Relaxed structures: Fm-3m Al(100) on Fm-3m NdSb(100)

13 cells of Al(100) on 5 of NdSb(100), with [05-1] along [01-3]; the film is strained by −0.4% and −0.4% in the plane and +0.6% along its normal. The learned potential PET-MAD placed the film on the substrate, for up to three pairs of terminations. DFT then relaxed up to 6 Å on each side of the interface, with the rest of the substrate held and the rest of the film rigid, and the same atoms of each slab alone.

The interface (Al78Nd20Sb20), relaxed in r2SCAN+rVV10:
118
Lattice="4.5158 9.0317 0 -9.0317 4.5158 0 0 0 35.84" pbc="T T F"
Sb -0.003 0.017 6.562
Sb -4.519 4.532 6.562
Sb -0.003 4.532 6.562
Sb -4.519 9.048 6.562
Sb -0.003 9.048 6.562
Nd -2.258 2.276 6.717
Nd -6.774 6.792 6.717
Nd -2.258 6.792 6.717
Nd 2.258 6.792 6.717
Nd -2.258 11.307 6.717
Nd 0 0.011 9.876
Sb -2.262 2.27 9.893
Nd -4.516 4.527 9.876
Nd 0 4.527 9.876
Sb -6.778 6.786 9.893
Sb -2.262 6.786 9.893
Sb 2.254 6.786 9.893
Nd -4.516 9.043 9.876
Nd 0 9.043 9.876
Sb -2.262 11.302 9.893
Sb 0 4.524 13.049
Sb 0.003 0.009 13.076
Nd -2.259 2.252 13.087
Sb -4.514 4.521 13.079
Nd -6.759 6.781 13.086
Nd -2.271 6.782 13.088
Nd 2.258 6.796 13.087
Sb -4.517 9.042 13.077
Sb -0.002 9.038 13.079
Nd -2.257 11.297 13.091
Nd 0.003 4.519 16.143
Nd -8.917 4.551 16.245
Nd -4.542 9.15 16.247
Sb -2.214 2.195 16.344
Nd -4.482 4.405 16.252
Sb -2.322 6.736 16.348
Sb -6.704 6.818 16.342
Sb 2.22 6.845 16.346
Nd -0.113 9.007 16.254
Sb -2.257 11.295 16.317
Al -2.406 3.213 18.985
Al 2.453 5.849 18.988
Al -7.691 6.617 18.987
Al -1.295 6.96 18.987
Al -6.246 4.201 19.069
Al -2.736 9.376 19.059
Al -0.306 10.802 19.063
Al -4.162 11.807 19.065
Al -1.02 0.705 19.157
Al -3.802 5.576 19.151
Al -5.183 8.005 19.16
Al 1.067 8.355 19.153
Al 0.022 4.53 19.286
Al -2.234 11.303 21.026
Al -0.509 2.609 21.109
Al -4.329 3.667 21.113
Al 1.945 3.998 21.109
Al -8.144 4.693 21.112
Al -1.899 5.063 21.108
Al -5.739 6.081 21.066
Al 0.555 6.452 21.107
Al -3.244 7.496 21.064
Al 2.989 7.799 21.066
Al -0.84 8.884 21.113
Al -4.654 9.911 21.113
Al 1.573 10.294 21.064
Al -1.025 0.693 23.103
Al -2.405 3.156 23.094
Al -6.226 4.178 23.103
Al 0.023 4.53 23.123
Al -3.813 5.579 23.103
Al 2.453 5.904 23.094
Al -7.634 6.617 23.094
Al -1.351 6.959 23.094
Al -5.171 7.998 23.103
Al 1.072 8.367 23.103
Al -2.758 9.398 23.103
Al -0.328 10.78 23.103
Al -4.14 11.829 23.103
Al -0.497 2.619 25.096
Al -4.318 3.661 25.096
Al 1.935 4.009 25.096
Al -8.139 4.703 25.096
Al -1.887 5.051 25.096
Al -5.708 6.093 25.096
Al 0.545 6.44 25.096
Al -3.276 7.482 25.096
Al 2.977 7.83 25.096
Al -0.845 8.872 25.096
Al -4.666 9.914 25.096
Al 1.587 10.261 25.096
Al -2.234 11.303 25.096
Al -1.021 0.707 27.117
Al -2.41 3.139 27.117
Al -6.231 4.181 27.117
Al 0.022 4.528 27.117
Al -3.799 5.57 27.117
Al 2.453 5.918 27.117
Al -7.621 6.612 27.117
Al -1.368 6.96 27.117
Al -5.189 8.002 27.117
Al 1.064 8.349 27.117
Al -2.757 9.391 27.117
Al -0.326 10.781 27.117
Al -4.147 11.823 27.117
Al -0.499 2.617 29.152
Al -4.32 3.659 29.152
Al 1.933 4.006 29.152
Al -8.141 4.701 29.152
Al -1.888 5.048 29.152
Al -5.709 6.09 29.152
Al 0.543 6.438 29.152
Al -3.278 7.48 29.152
Al 2.975 7.827 29.152
Al -0.846 8.869 29.152
Al -4.667 9.912 29.152
Al 1.585 10.259 29.152
Al -2.236 11.301 29.152

The strained slab of Fm-3m Al(100) alone (Al78), relaxed in r2SCAN+rVV10:
78
Lattice="4.5158 9.0317 0 -9.0317 4.5158 0 0 0 24" pbc="T T F"
Al -1.017 0.71 7.053
Al -2.407 3.142 7.053
Al -6.228 4.184 7.053
Al 0.025 4.531 7.053
Al -3.796 5.573 7.053
Al 2.457 5.921 7.053
Al -7.617 6.616 7.053
Al -1.365 6.963 7.053
Al -5.186 8.005 7.053
Al 1.067 8.352 7.053
Al -2.754 9.395 7.053
Al -0.322 10.784 7.053
Al -4.144 11.826 7.053
Al -0.496 2.621 9.054
Al -4.317 3.663 9.054
Al 1.936 4.01 9.054
Al -8.138 4.705 9.054
Al -1.886 5.053 9.054
Al -5.707 6.095 9.054
Al 0.546 6.442 9.054
Al -3.275 7.484 9.054
Al 2.978 7.832 9.054
Al -0.843 8.874 9.054
Al -4.665 9.916 9.054
Al 1.588 10.263 9.054
Al -2.233 11.305 9.054
Al -1.017 0.711 11.045
Al -2.406 3.142 11.045
Al -6.228 4.184 11.045
Al 0.025 4.532 11.045
Al -3.796 5.574 11.045
Al 2.457 5.921 11.045
Al -7.617 6.616 11.045
Al -1.364 6.963 11.045
Al -5.185 8.005 11.045
Al 1.067 8.353 11.045
Al -2.754 9.395 11.045
Al -0.322 10.784 11.045
Al -4.143 11.826 11.045
Al -0.496 2.621 13.013
Al -4.317 3.663 13.013
Al 1.936 4.011 13.013
Al -8.138 4.705 13.013
Al -1.885 5.053 13.013
Al -5.706 6.095 13.013
Al 0.546 6.442 13.013
Al -3.275 7.484 13.013
Al 2.978 7.832 13.013
Al -0.843 8.874 13.013
Al -4.664 9.916 13.013
Al 1.589 10.263 13.013
Al -2.232 11.305 13.013
Al -1.019 0.709 15.033
Al -2.409 3.141 15.033
Al -6.23 4.183 15.033
Al 0.023 4.53 15.033
Al -3.798 5.572 15.033
Al 2.455 5.92 15.033
Al -7.619 6.614 15.033
Al -1.366 6.962 15.033
Al -5.188 8.004 15.033
Al 1.065 8.351 15.033
Al -2.756 9.393 15.033
Al -0.324 10.783 15.033
Al -4.145 11.825 15.033
Al -0.497 2.619 17.069
Al -4.318 3.661 17.069
Al 1.934 4.008 17.069
Al -8.139 4.703 17.069
Al -1.887 5.05 17.069
Al -5.708 6.093 17.069
Al 0.545 6.44 17.069
Al -3.276 7.482 17.069
Al 2.976 7.829 17.069
Al -0.845 8.871 17.069
Al -4.666 9.914 17.069
Al 1.587 10.261 17.069
Al -2.234 11.303 17.069
